Relaxed structures from a DFT study of these cases:
- solid BCl3; molecular crystal, 2 formula units per primitive cell
- gaseous BCl3; 2 formula units per primitive cell

They can include metastable forms, forms that only their symmetry keeps from distorting, and reference structures, such as a clean host or a free molecule. Many lattices were held, and may come from another functional.

The crystal (BCl3), relaxed in rev-vdW-DF2 with the lattice free:
{"group": "P6_3/m", "cell": {"a": 6.043, "c": 6.423}, "sites": [["B", "2c", "1/3", "2/3", 0.25], ["Cl", "6h", 0.0539, 0.3693, 0.25]]}
